Relaxed structures: CoGaGe

In CoGaGe, one Co atom in 8 was replaced by Mn, Cu or Au. All runs used one cell of 24 atoms, in which the atoms and the lattice relaxed.

Mn substituting for Co in CoGaGe (P4/nmm), 1 in 8, spin-polarized, relaxed in PBEsol:
{"group": "I-4m2", "cell": {"a": 7.823, "c": 10.953}, "sites": [["Co", "2b", 0, 0, 0.5], ["Co", "4f", 0, 0.5, 0.5004], ["Co", "8g", 0.2459, 0.2459, 0.5], ["Ga", "8i", 0, 0.2506, 0.1402], ["Ga", "8i", 0, 0.2512, 0.642], ["Ge", "8i", 0, 0.2478, 0.8683], ["Ge", "8i", 0, 0.2509, 0.3663], ["Mn", "2a", 0, 0, 0]]}

Mn substituting for Co in CoGaGe (P4/nmm), 1 in 8, spin-polarized, relaxed in r2SCAN (doubtful):
{"group": "I-4m2", "cell": {"a": 7.92, "c": 11.004}, "sites": [["Co", "2b", 0, 0, 0.5], ["Co", "4f", 0, 0.5, 0.5005], ["Co", "8g", 0.243, 0.243, 0], ["Ga", "8i", 0, 0.2507, 0.6367], ["Ga", "8i", 0, 0.2566, 0.1451], ["Ge", "8i", 0, 0.2511, 0.371], ["Ge", "8i", 0, 0.2569, 0.8623], ["Mn", "2a", 0, 0, 0]]}

Cu substituting for Co in CoGaGe (P4/nmm), 1 in 8, spin-polarized, relaxed in PBEsol:
{"group": "I-4m2", "cell": {"a": 7.869, "c": 10.935}, "sites": [["Co", "2b", 0, 0, 0.5], ["Co", "4f", 0, 0.5, 0.0005], ["Co", "8g", 0.2496, 0.2496, 0.5], ["Cu", "2a", 0, 0, 0], ["Ga", "8i", 0, 0.2489, 0.6392], ["Ga", "8i", 0, 0.2541, 0.1421], ["Ge", "8i", 0, 0.2494, 0.3686], ["Ge", "8i", 0, 0.2563, 0.8653]]}

Cu substituting for Co in CoGaGe (P4/nmm), 1 in 8, spin-polarized, relaxed in r2SCAN (doubtful):
{"group": "I-4m2", "cell": {"a": 7.942, "c": 10.914}, "sites": [["Co", "2b", 0, 0, 0.5], ["Co", "4f", 0, 0.5, 0.0001], ["Co", "8g", 0.2489, 0.2489, 0], ["Cu", "2a", 0, 0, 0], ["Ga", "8i", 0, 0.2495, 0.6381], ["Ga", "8i", 0, 0.255, 0.1414], ["Ge", "8i", 0, 0.2497, 0.3694], ["Ge", "8i", 0, 0.2567, 0.8657]]}

Au substituting for Co in CoGaGe (P4/nmm), 1 in 8, spin-polarized, relaxed in PBEsol:
{"group": "I-4m2", "cell": {"a": 7.963, "c": 10.983}, "sites": [["Au", "2a", 0, 0, 0], ["Co", "2b", 0, 0, 0.5], ["Co", "4f", 0, 0.5, 0.0006], ["Co", "8g", 0.2476, 0.2476, 0], ["Ga", "8i", 0, 0.2456, 0.6363], ["Ga", "8i", 0, 0.2653, 0.1457], ["Ge", "8i", 0, 0.2481, 0.3706], ["Ge", "8i", 0, 0.27, 0.8609]]}

Au substituting for Co in CoGaGe (P4/nmm), 1 in 8, spin-polarized, relaxed in r2SCAN (doubtful):
{"group": "I-4m2", "cell": {"a": 8.032, "c": 10.969}, "sites": [["Au", "2a", 0, 0, 0], ["Co", "2b", 0, 0, 0.5], ["Co", "4f", 0, 0.5, 0.0005], ["Co", "8g", 0.2466, 0.2466, 0], ["Ga", "8i", 0, 0.2467, 0.6357], ["Ga", "8i", 0, 0.2666, 0.1448], ["Ge", "8i", 0, 0.2488, 0.3707], ["Ge", "8i", 0, 0.2705, 0.8615]]}
